Relaxed point defects in MgGeO3 (Pbca)

Each is one defect in a periodic cell, named by the atoms that it adds and removes. Nearby atoms may have rearranged, and its site needn't be the most stable one. Unless it was free, the lattice is the bulk crystal's, which may come from another functional.

Sb in place of one Ge atom (Ge31Mg32O96Sb, charge +1), loosely relaxed in r2SCAN:
160
Lattice="-5.3437 0 8.9467 5.3437 0 8.9467 0 18.8519 0" pbc="T T T"
Mg 0.823 2.333 1.409
O 0.084 12.769 1.43
Ge 0.198 14.513 1.368
O 0.698 17.785 1.569
O 0.859 5.811 1.845
O -0.856 15.219 2.626
O -0.721 8.361 2.904
O 1.706 1.239 3.007
O -0.088 3.365 3.036
Ge 1.02 8.856 3.031
O 0.958 10.621 3.009
Mg -0.842 11.688 3.012
Ge 1.641 18.339 3.03
Ge -0.209 5.107 3.088
O 0.229 12.924 4.232
O 2.507 3.524 4.318
Mg -0.899 16.654 4.332
Mg -1.815 7.11 4.381
O 1.786 8.11 4.381
O 0.882 17.555 4.365
Mg 1.855 11.624 4.529
O -0.888 1.318 4.563
Mg 0.857 2.315 4.558
O -0.164 5.903 4.623
O -1.755 10.79 4.596
O -2.439 15.289 4.656
Ge -1.652 0.558 5.907
Ge -2.876 4.318 5.852
Ge 2.466 4.317 5.854
O -2.754 6.061 5.904
O 2.586 6.06 5.906
Mg 0.824 7.092 5.885
O -0.958 8.198 5.925
Ge -1.022 9.948 5.912
Sb 0.197 13.788 5.855
O 0.074 15.632 5.916
Mg -3.492 16.532 5.885
Mg 1.875 16.629 5.879
O -1.722 17.646 5.933
O -3.39 1.065 6.039
O 1.965 1.056 6.037
O 0.708 10.519 6.049
O 0.862 3.614 6.321
O -3.539 13.057 6.34
O 1.867 13.016 6.365
O -1.81 3.615 7.097
O 3.535 3.614 7.096
O -0.933 13.03 7.156
O -0.713 1.063 7.383
O -1.956 10.483 7.385
O 3.384 10.494 7.369
Ge -4.316 0.538 7.516
Ge 1.028 0.558 7.517
O -0.085 6.062 7.509
Mg -1.848 7.093 7.533
Mg 3.495 7.092 7.53
O -3.632 8.189 7.489
O 1.705 8.203 7.486
Ge -3.69 9.941 7.521
Ge 1.651 9.955 7.516
O -2.584 15.501 7.535
O 2.747 15.499 7.5
O -4.378 17.627 7.491
O 0.965 17.647 7.501
Ge -0.206 4.318 7.563
Ge -2.56 13.762 7.641
Ge 2.945 13.772 7.616
Mg -0.846 16.607 7.577
O -2.836 5.898 8.789
O 2.505 5.902 8.789
O 0.897 10.768 8.839
O -5.184 15.3 8.771
O 0.168 15.31 8.771
O -3.558 1.316 8.854
O 1.787 1.326 8.857
Mg -1.816 2.317 8.859
Mg 3.53 2.32 8.856
O -4.442 10.74 8.851
Mg -0.88 11.685 8.892
Mg 4.49 11.691 8.852
Mg -4.485 7.106 9.029
Mg 0.857 7.113 9.033
O -0.886 8.109 9.037
O 4.458 8.102 9.034
Mg 1.805 16.572 9.043
O 3.566 17.519 9.038
O -0.165 3.526 9.1
O 5.18 3.526 9.099
O 2.865 12.96 9.132
Mg -3.556 16.573 9.057
O -1.802 17.539 9.069
O -2.519 12.945 9.154
Ge -2.879 5.109 10.328
Ge 2.463 5.109 10.326
Ge 0.199 14.531 10.327
O -0.967 1.237 10.406
O 4.376 1.232 10.397
Mg 0.821 2.335 10.361
O -2.759 3.367 10.379
O 2.585 3.366 10.38
Ge -1.644 8.871 10.383
Ge 3.69 8.869 10.37
O -1.711 10.633 10.42
O 3.629 10.632 10.391
Mg -3.504 11.712 10.379
Mg 1.849 11.738 10.362
O 0.086 12.787 10.374
Ge -1.034 18.337 10.392
Ge 4.311 18.333 10.363
O -3.381 8.35 10.508
O 1.954 8.358 10.508
O 0.697 17.79 10.513
O 0.858 5.81 10.789
O -3.539 15.21 10.78
O 1.799 15.236 10.807
O -1.813 5.812 11.573
O 3.53 5.811 11.57
O -0.872 15.224 11.576
O 3.37 17.792 11.831
O -0.706 8.356 11.855
O -1.971 17.791 11.857
O 1.702 1.227 11.965
Mg -1.849 2.336 12.005
Mg 3.493 2.33 12.004
O -0.086 3.367 11.986
Ge -0.207 5.111 12.035
Ge 1.029 8.882 11.986
O 0.976 10.644 11.959
Mg -0.807 11.734 12.005
O -2.58 12.77 12.003
O 2.77 12.783 11.995
Ge -2.474 14.516 12.031
Ge 2.878 14.527 12.037
Ge 1.634 18.327 11.983
O 2.51 3.524 13.263
Mg -1.811 7.112 13.333
O 1.791 8.115 13.328
O 0.184 12.944 13.258
Mg -0.869 16.551 13.315
O 0.904 17.494 13.305
O -0.883 1.318 13.507
Mg 0.858 2.318 13.508
O -1.742 10.727 13.513
Mg 1.81 11.705 13.512
O -0.162 5.903 13.572
O -2.573 15.309 13.575
Ge -1.638 0.549 14.849
Mg 0.827 7.094 14.831
Ge 0.206 13.746 14.787
O 0.077 15.488 14.838
O -0.959 8.188 14.882
Ge -1.008 9.94 14.861
O -1.692 17.635 14.864
O 0.72 10.488 14.998
O 0.862 3.617 15.262
O -0.84 13.04 16.049
O -0.71 1.057 16.328
Ge -0.204 4.316 16.507
O -0.085 6.059 16.456
Mg -0.816 16.549 16.471

Sb in place of one Ge atom (Ge31Mg32O96Sb, charge -1), loosely relaxed in r2SCAN:
160
Lattice="-5.3437 0 8.9467 5.3437 0 8.9467 0 18.8519 0" pbc="T T T"
O 0.094 12.782 1.43
Ge 0.204 14.529 1.373
Mg 0.782 2.358 1.454
O 0.719 17.784 1.58
O 0.867 5.826 1.872
O -0.859 15.22 2.621
O -0.7 8.376 2.903
O 1.695 1.244 2.995
Ge 1.037 8.899 3.041
O 0.979 10.656 3.016
Ge 1.653 18.336 3.047
Mg -1.848 2.312 3.093
O -0.09 3.372 3.076
Ge -0.211 5.114 3.105
Mg -0.809 11.756 3.057
O 2.536 3.57 4.274
O 0.18 12.943 4.323
Mg -1.81 7.134 4.384
O 1.789 8.107 4.374
Mg -0.86 16.559 4.368
O 0.892 17.538 4.371
Mg 0.885 2.276 4.575
O -0.174 5.927 4.631
O -1.772 10.746 4.567
Mg 1.824 11.743 4.565
O -2.495 15.277 4.636
O -0.94 1.37 4.681
O 2.193 1.133 5.837
Ge -2.885 4.339 5.846
Ge 2.495 4.327 5.827
Ge 0.221 13.764 5.849
O -1.743 17.599 5.84
Ge -1.798 0.521 5.943
O -2.757 6.084 5.909
O 2.601 6.076 5.898
Mg 0.829 7.099 5.89
O -0.958 8.205 5.935
Ge -1.018 9.963 5.905
O 0.1 15.5 5.889
Mg -3.481 16.524 5.873
Mg 1.862 16.583 5.895
O 0.718 10.486 6.041
O 0.872 3.67 6.274
O -3.525 13.019 6.333
O 1.82 13.049 6.325
O -1.812 3.635 7.078
O 3.537 3.641 7.098
O -0.849 13.038 7.084
Sb 0.855 0.792 7.388
O -1.955 10.488 7.377
O 3.387 10.481 7.375
Ge -4.303 0.545 7.519
Ge -0.204 4.302 7.55
O -0.085 6.052 7.529
Mg -1.846 7.099 7.537
Mg 3.499 7.109 7.528
O -3.631 8.207 7.494
O 1.708 8.2 7.491
Ge -3.691 9.964 7.513
Ge 1.651 9.959 7.514
O -2.575 15.486 7.497
O 2.781 15.505 7.505
Mg -0.816 16.585 7.516
O -4.341 17.628 7.509
O 0.97 17.657 7.474
Ge -2.447 13.75 7.556
Ge 2.888 13.767 7.564
O -1.494 0.764 7.654
O 0.202 15.311 8.747
O -2.844 5.911 8.801
O 2.522 5.918 8.794
O 0.898 10.749 8.848
O -4.447 10.752 8.847
Mg 4.491 11.739 8.849
O -5.164 15.297 8.771
O -3.733 1.396 8.9
Mg -1.918 2.268 8.874
Mg 3.568 2.262 8.86
Mg -0.845 11.745 8.851
O 1.902 1.212 8.957
O -0.158 3.434 9.046
Mg -4.482 7.127 9.038
Mg 0.868 7.114 9.04
O -0.881 8.104 9.043
O 4.461 8.112 9.042
Mg -3.532 16.536 9.041
Mg 1.808 16.626 9.002
O 5.143 3.592 9.144
O -2.49 12.948 9.091
O 2.851 12.952 9.093
O 3.611 17.501 9.055
O -1.755 17.355 9.163
Mg 0.854 2.277 10.349
Ge -2.879 5.118 10.341
Ge 2.48 5.103 10.321
Ge 0.214 14.55 10.299
O -0.972 1.211 10.405
O -2.767 3.379 10.389
O 2.595 3.368 10.386
Ge -1.635 8.9 10.374
Ge 3.707 8.899 10.377
O -1.694 10.658 10.395
O 3.645 10.656 10.396
Mg -3.481 11.759 10.355
Mg 1.86 11.763 10.354
O 0.098 12.799 10.37
Ge -1.027 18.303 10.395
Ge 4.332 18.329 10.381
O 4.387 1.235 10.452
O -3.371 8.375 10.514
O 1.972 8.371 10.516
O 0.713 17.788 10.527
O 0.866 5.807 10.771
O -3.536 15.215 10.79
O 1.817 15.232 10.784
O -1.793 5.837 11.558
O 3.538 5.826 11.567
O -0.852 15.219 11.566
O -0.7 8.378 11.849
O 3.39 17.787 11.843
O -1.958 17.809 11.89
O 1.739 1.226 11.959
Mg -1.831 2.299 12.005
O -0.078 3.372 11.957
Ge -0.197 5.109 12.024
Ge 1.036 8.903 11.985
O 0.976 10.659 11.958
Mg -0.809 11.763 12
O -2.575 12.789 11.984
O 2.768 12.78 11.974
Ge -2.462 14.537 12.036
Ge 2.875 14.528 12.029
Ge 1.656 18.32 11.989
O 2.486 3.573 13.243
Mg -1.802 7.125 13.321
O 1.788 8.117 13.322
O 0.181 12.937 13.272
Mg -0.847 16.534 13.321
O 0.909 17.476 13.293
O -0.769 1.268 13.398
Mg 0.881 2.307 13.482
O -1.774 10.752 13.512
Mg 1.827 11.737 13.506
O -0.151 5.916 13.556
O -2.505 15.323 13.575
Ge -1.511 0.511 14.766
Mg 0.825 7.11 14.832
Ge -1.02 9.963 14.847
Ge 0.223 13.736 14.807
O 1.784 1.021 14.876
O -0.961 8.206 14.869
O 0.106 15.474 14.852
O -1.635 17.602 14.861
O 0.716 10.483 14.985
O 0.86 3.648 15.279
O -0.86 13.035 16.039
O -0.694 1.058 16.296
Ge -0.209 4.335 16.529
O -0.081 6.082 16.456
Mg -0.795 16.547 16.473

Sb in place of one Ge atom (Ge31Mg32O96Sb, atomic moments summing to 0.8 μB), loosely relaxed in r2SCAN:
160
Lattice="-5.3437 0 8.9467 5.3437 0 8.9467 0 18.8519 0" pbc="T T T"
Mg 0.817 2.337 1.423
O 0.087 12.783 1.431
Ge 0.199 14.526 1.377
O 0.707 17.787 1.577
O 0.858 5.822 1.861
O -0.867 15.231 2.619
O -0.703 8.368 2.903
O 1.707 1.237 2.99
O -0.083 3.371 3.046
Ge 1.032 8.896 3.04
O 0.971 10.653 3.016
Ge 1.643 18.329 3.045
Ge -0.211 5.116 3.102
Mg -0.817 11.748 3.057
O 2.53 3.554 4.292
O 0.172 12.95 4.314
Mg -1.808 7.139 4.384
O 1.783 8.101 4.373
Mg -0.863 16.548 4.372
O 0.886 17.545 4.383
Mg 0.886 2.313 4.53
O -0.896 1.355 4.649
O -0.173 5.899 4.643
O -1.777 10.747 4.568
Mg 1.816 11.732 4.563
O -2.503 15.304 4.63
Ge -2.875 4.345 5.847
Ge 2.486 4.32 5.843
Ge 0.208 13.75 5.849
Ge -1.764 0.521 5.896
O 2.136 1.121 5.857
O -2.756 6.087 5.906
O 2.589 6.065 5.905
Mg 0.827 7.108 5.888
O -0.959 8.204 5.933
Ge -1.022 9.962 5.905
O 0.088 15.493 5.896
Mg -3.496 16.514 5.878
Mg 1.859 16.531 5.879
O -1.737 17.612 5.887
O -3.495 1.04 5.988
O 0.714 10.487 6.041
O 0.88 3.608 6.312
O -3.533 13.03 6.325
O 1.811 13.048 6.32
O -1.812 3.647 7.094
O 3.544 3.63 7.101
O -0.859 13.043 7.091
Sb 0.924 0.703 7.424
O -1.959 10.49 7.375
O 3.383 10.486 7.375
Ge -4.329 0.529 7.525
O -1.142 0.937 7.536
O -0.078 6.058 7.523
Mg -1.847 7.109 7.537
Mg 3.498 7.114 7.531
O -3.633 8.208 7.491
O 1.709 8.201 7.489
Ge -3.695 9.966 7.512
Ge 1.648 9.96 7.513
O -2.587 15.483 7.507
O 2.765 15.492 7.508
Mg -0.829 16.529 7.529
O -4.368 17.621 7.501
O 0.966 17.624 7.483
Ge -0.2 4.316 7.552
Ge -2.463 13.741 7.562
Ge 2.88 13.749 7.563
O -2.842 5.909 8.796
O 2.519 5.911 8.791
O 0.894 10.748 8.847
O -4.451 10.753 8.846
O -5.175 15.311 8.783
O 0.181 15.319 8.774
O -3.622 1.346 8.863
Mg -1.872 2.319 8.874
Mg 3.576 2.313 8.869
Mg -0.855 11.731 8.852
Mg 4.485 11.73 8.851
O 1.884 1.252 8.961
O -0.132 3.438 9.043
Mg -4.481 7.138 9.036
Mg 0.869 7.128 9.04
O -0.884 8.102 9.044
O 4.457 8.11 9.043
Mg -3.535 16.535 9.044
Mg 1.817 16.559 9.034
O 3.579 17.517 9.047
O 5.187 3.555 9.109
O -2.497 12.95 9.101
O 2.843 12.954 9.1
O -1.779 17.466 9.089
Ge -2.884 5.125 10.338
Ge 2.476 5.115 10.326
Ge 0.207 14.533 10.314
O -0.962 1.224 10.4
O 4.395 1.232 10.42
Mg 0.842 2.322 10.387
O -2.756 3.381 10.385
O 2.602 3.374 10.385
Ge -1.639 8.895 10.375
Ge 3.703 8.896 10.378
O -1.701 10.652 10.398
O 3.64 10.653 10.4
Mg -3.489 11.748 10.357
Mg 1.854 11.75 10.356
O 0.09 12.789 10.374
Ge -1.036 18.315 10.39
Ge 4.319 18.324 10.378
O -3.374 8.368 10.516
O 1.969 8.364 10.517
O 0.705 17.797 10.517
O 0.857 5.802 10.772
O -3.541 15.226 10.793
O 1.808 15.234 10.792
O -1.805 5.826 11.57
O 3.532 5.82 11.579
O -0.865 15.228 11.559
O -0.703 8.37 11.848
O 3.382 17.8 11.849
O -1.966 17.801 11.871
O 1.737 1.23 11.971
Mg -1.831 2.317 12
Mg 3.507 2.323 12.019
O -0.076 3.378 11.972
Ge -0.202 5.12 12.034
Ge 1.031 8.9 11.986
O 0.97 10.656 11.959
Mg -0.817 11.75 12.002
O -2.582 12.784 11.983
O 2.761 12.782 11.98
Ge -2.468 14.527 12.03
Ge 2.874 14.526 12.033
Ge 1.643 18.324 11.986
O 2.515 3.547 13.259
Mg -1.808 7.13 13.327
O 1.785 8.114 13.321
O 0.173 12.947 13.261
Mg -0.85 16.523 13.315
O 0.894 17.505 13.306
O -0.792 1.291 13.43
Mg 0.885 2.325 13.498
O -1.779 10.75 13.514
Mg 1.818 11.729 13.507
O -0.157 5.912 13.57
O -2.506 15.321 13.567
Ge -1.531 0.505 14.772
Mg 0.825 7.121 14.832
Ge -1.025 9.963 14.849
Ge 0.21 13.735 14.801
O 0.091 15.477 14.85
O -0.966 8.205 14.873
O -1.667 17.606 14.861
O 0.711 10.486 14.985
O 0.868 3.641 15.265
O -0.864 13.037 16.04
O -0.707 1.059 16.298
Ge -0.197 4.338 16.512
O -0.081 6.08 16.456
Mg -0.813 16.525 16.478

Ga in place of one Ge atom (GaGe31Mg32O96, charge -1), relaxed in r2SCAN:
160
Lattice="-5.3437 0 8.9467 5.3437 0 8.9467 0 18.8519 0" pbc="T T T"
Mg 0.823 2.316 1.411
O 0.09 12.792 1.424
Ge 0.206 14.539 1.369
O 0.703 17.788 1.555
O 0.864 5.805 1.854
O -0.861 15.226 2.62
O -0.706 8.378 2.906
O 1.709 1.227 2.999
Ge 1.031 8.898 3.043
O 0.972 10.656 3.013
Ge 1.64 18.321 3.026
O -0.077 3.359 3.055
Ge -0.203 5.099 3.101
Mg -0.819 11.755 3.053
O 2.51 3.542 4.305
O 0.171 12.934 4.315
O 0.88 17.519 4.346
Mg -1.81 7.121 4.381
O 1.785 8.11 4.378
Mg -0.877 16.573 4.378
O -0.898 1.319 4.582
Mg 0.879 2.255 4.592
O -0.161 5.919 4.625
O -1.781 10.75 4.568
Mg 1.817 11.736 4.562
O -2.522 15.329 4.614
Ge 2.458 4.316 5.85
Ge 0.21 13.748 5.843
Ge -1.647 0.552 5.943
Ge -2.882 4.326 5.858
O -2.761 6.073 5.903
O 2.585 6.066 5.906
Mg 0.823 7.099 5.892
O -0.966 8.204 5.929
Ge -1.026 9.961 5.902
O 0.068 15.481 5.876
Mg -3.497 16.552 5.876
Mg 1.824 16.579 5.904
O -1.729 17.636 5.911
O -3.407 1.062 6.022
O 1.971 1.099 5.991
O 0.711 10.484 6.039
O 0.844 3.646 6.306
O -3.527 13.047 6.322
O 1.814 13.039 6.313
O 3.52 3.641 7.109
O -1.829 3.657 7.123
O -0.859 13.035 7.084
O -0.805 1.075 7.421
O -1.963 10.486 7.375
O 3.381 10.484 7.373
Ge -4.333 0.544 7.497
Ga 1.018 0.534 7.546
O -0.085 6.07 7.52
Mg -1.85 7.101 7.533
Mg 3.493 7.1 7.534
O -3.639 8.202 7.493
O 1.707 8.202 7.492
Ge -3.698 9.959 7.514
Ge 1.645 9.959 7.513
O -2.585 15.498 7.502
O 2.766 15.48 7.508
Mg -0.81 16.567 7.517
O -4.383 17.632 7.484
O 0.943 17.568 7.465
Ge -0.208 4.32 7.575
Ge 2.884 13.745 7.557
Ge -2.452 13.76 7.559
O -3.582 1.326 8.842
Mg -1.803 2.267 8.837
O -2.838 5.92 8.803
O 2.51 5.923 8.81
O 0.889 10.749 8.846
O -4.451 10.751 8.848
Mg 4.488 11.734 8.849
O -5.173 15.32 8.773
O 0.138 15.296 8.775
O 1.819 1.332 8.913
Mg 3.511 2.284 8.863
Mg -0.856 11.739 8.851
Mg -4.484 7.117 9.043
Mg 0.859 7.12 9.042
O -0.887 8.112 9.043
O 4.459 8.11 9.045
Mg -3.54 16.565 9.025
Mg 1.781 16.581 8.988
O 3.569 17.508 9.044
O 5.174 3.531 9.109
O -0.173 3.55 9.121
O -2.499 12.95 9.09
O 2.841 12.933 9.086
O -1.791 17.514 9.053
Mg 0.847 2.304 10.334
Ge -2.877 5.097 10.326
Ge 2.471 5.118 10.343
Ge 0.198 14.534 10.321
O -0.97 1.228 10.413
O 4.395 1.228 10.418
O -2.755 3.358 10.37
O 2.603 3.385 10.411
Ge -1.643 8.899 10.377
Ge 3.703 8.898 10.378
O -1.705 10.657 10.399
O 3.642 10.655 10.399
Mg -3.488 11.761 10.356
Mg 1.852 11.755 10.357
O 0.088 12.785 10.382
Ge -1.028 18.325 10.368
Ge 4.308 18.325 10.366
O -3.378 8.37 10.517
O 1.966 8.375 10.516
O 0.696 17.777 10.522
O 0.867 5.828 10.809
O -3.529 15.225 10.782
O 1.812 15.222 10.766
O -1.807 5.811 11.565
O 3.544 5.828 11.58
O -0.856 15.222 11.585
O -1.969 17.789 11.841
O 3.372 17.787 11.836
O -0.708 8.374 11.85
O 1.713 1.229 11.974
Mg -1.84 2.31 12.011
Mg 3.502 2.311 12.021
O -0.078 3.365 11.986
Ge -0.206 5.103 12.038
Ge 1.029 8.898 11.989
O 0.969 10.656 11.965
Mg -0.818 11.759 12.004
O -2.582 12.796 11.988
O 2.761 12.791 11.981
Ge -2.471 14.544 12.046
Ge 2.872 14.54 12.024
Ge 1.64 18.325 11.981
O 2.51 3.535 13.269
Mg -1.815 7.114 13.327
O 1.784 8.111 13.324
O 0.172 12.944 13.271
Mg -0.876 16.578 13.331
O 0.887 17.522 13.308
O -0.872 1.316 13.508
Mg 0.866 2.287 13.513
O -1.779 10.749 13.513
Mg 1.817 11.74 13.51
O -0.167 5.914 13.568
O -2.521 15.341 13.579
Ge -1.682 0.559 14.842
Mg 0.82 7.102 14.834
Ge -1.026 9.959 14.847
Ge 0.214 13.755 14.801
O 0.084 15.494 14.846
O -0.967 8.202 14.874
O -1.701 17.64 14.871
O 0.71 10.486 14.988
O 0.849 3.638 15.259
O -0.856 13.037 16.036
O -0.718 1.073 16.315
Ge -0.214 4.319 16.518
O -0.086 6.067 16.465
Mg -0.83 16.548 16.467

Ga in place of one Ge atom (GaGe31Mg32O96, charge +1, atomic moments summing to 1.7 μB), relaxed in r2SCAN:
160
Lattice="-5.3437 0 8.9467 5.3437 0 8.9467 0 18.8519 0" pbc="T T T"
Mg 0.832 2.322 1.416
O 0.072 12.782 1.442
Ge 0.217 14.527 1.371
O 0.707 17.787 1.565
O 0.858 5.802 1.837
O -0.815 15.161 2.689
O -0.713 8.372 2.903
O 1.716 1.234 3.009
O -0.076 3.365 3.039
Ge 1.03 8.881 3.036
O 0.963 10.641 3.019
Mg -0.854 11.68 2.965
Ge 1.649 18.33 3.026
Ge -0.206 5.108 3.09
O 2.525 3.512 4.326
Mg -1.807 7.126 4.377
O 1.786 8.102 4.375
O 0.014 12.787 4.397
Mg -0.869 16.565 4.397
O 0.88 17.57 4.372
O -0.886 1.323 4.566
Mg 0.869 2.303 4.563
O -0.158 5.911 4.622
O -1.72 10.821 4.6
Mg 1.821 11.677 4.618
O -2.553 15.361 4.595
Ge -1.651 0.549 5.907
Ge -2.875 4.324 5.853
Ge 2.469 4.32 5.857
O -2.75 6.067 5.898
O 2.595 6.062 5.901
Mg 0.831 7.105 5.886
O -0.964 8.207 5.924
Ge -1.013 9.96 5.939
O 0.056 15.567 5.9
Mg -3.51 16.54 5.899
Mg 1.817 16.546 5.893
O -1.738 17.648 5.925
O -3.384 1.081 6.047
O 1.967 1.072 6.045
Ga 0.225 13.797 5.969
O 0.716 10.484 6.063
O 1.896 13.026 6.227
O 0.859 3.626 6.31
O -3.498 13.064 6.293
O -1.813 3.627 7.104
O 3.532 3.622 7.107
O -0.854 13.02 7.209
O -0.706 1.075 7.373
O -1.975 10.482 7.385
O 3.388 10.487 7.372
Ge -4.318 0.535 7.513
Ge 1.028 0.545 7.515
O -0.081 6.067 7.511
Mg -1.846 7.106 7.53
Mg 3.501 7.099 7.525
O -3.637 8.192 7.49
O 1.715 8.198 7.495
Ge -3.707 9.947 7.518
Ge 1.658 9.955 7.532
Ge 2.888 13.72 7.516
O -2.601 15.485 7.517
O 2.743 15.47 7.508
Mg -0.833 16.543 7.5
O -4.389 17.63 7.489
O 0.963 17.643 7.502
Ge -0.205 4.324 7.56
Ge -2.45 13.738 7.581
O -2.823 5.906 8.795
O 2.516 5.906 8.792
Mg 4.478 11.721 8.832
O -5.205 15.355 8.807
O 0.132 15.365 8.813
O -3.554 1.312 8.853
O 1.787 1.328 8.853
Mg -1.804 2.304 8.852
Mg 3.54 2.303 8.852
O -4.462 10.733 8.858
O 0.876 10.73 8.861
Mg -0.878 11.734 8.859
Mg -4.477 7.116 9.036
Mg 0.862 7.121 9.037
O -0.886 8.114 9.037
O 4.46 8.097 9.037
Mg -3.538 16.556 9.032
Mg 1.811 16.554 9.027
O -1.783 17.54 9.032
O 3.556 17.538 9.035
O -0.152 3.518 9.093
O 5.199 3.511 9.089
O 2.805 12.918 9.058
O -2.576 12.952 9.127
Ge -2.875 5.106 10.329
Ge 2.468 5.107 10.326
Ge 0.213 14.53 10.332
O -0.955 1.226 10.397
O 4.385 1.225 10.4
Mg 0.832 2.323 10.364
O -2.748 3.363 10.376
O 2.598 3.364 10.378
Ge -1.641 8.896 10.377
Ge 3.693 8.872 10.37
O 3.619 10.633 10.373
O -1.713 10.656 10.411
Mg -3.509 11.724 10.376
Mg 1.829 11.742 10.351
O 0.062 12.79 10.386
Ge -1.02 18.322 10.372
Ge 4.317 18.321 10.371
O -3.374 8.358 10.513
O 1.96 8.353 10.518
O 0.709 17.78 10.521
O 0.856 5.798 10.778
O -3.519 15.226 10.771
O 1.836 15.211 10.759
O -1.814 5.8 11.581
O 3.53 5.805 11.577
O -0.843 15.221 11.592
O -0.701 8.362 11.844
O -1.964 17.788 11.836
O 3.381 17.775 11.838
O 1.716 1.224 11.964
Mg -1.839 2.32 11.999
Mg 3.504 2.321 11.997
O -0.075 3.362 11.989
Ge -0.203 5.107 12.035
Ge 1.029 8.896 11.989
O 0.973 10.656 11.969
Mg -0.838 11.745 12.02
O -2.656 12.8 12.032
O 2.747 12.778 11.973
Ge -2.459 14.542 12.03
Ge 2.879 14.521 12.03
Ge 1.651 18.319 11.985
O 2.526 3.513 13.27
Mg -1.804 7.123 13.324
O 1.802 8.139 13.334
O 0.147 12.942 13.281
Mg -0.868 16.564 13.33
O 0.885 17.543 13.326
O -0.885 1.313 13.512
Mg 0.867 2.301 13.512
O -1.774 10.718 13.506
Mg 1.806 11.741 13.517
O -2.542 15.378 13.544
O -0.145 5.918 13.561
Mg 0.831 7.108 14.832
Ge -1.018 9.949 14.85
Ge 0.226 13.748 14.811
O 0.07 15.492 14.848
Ge -1.646 0.535 14.854
O -0.957 8.193 14.876
O -1.718 17.631 14.875
O 0.712 10.494 14.995
O 0.859 3.628 15.25
O -0.804 13.064 16.095
O -0.707 1.068 16.321
Ge -0.202 4.319 16.504
O -0.078 6.061 16.459
Mg -0.842 16.532 16.47
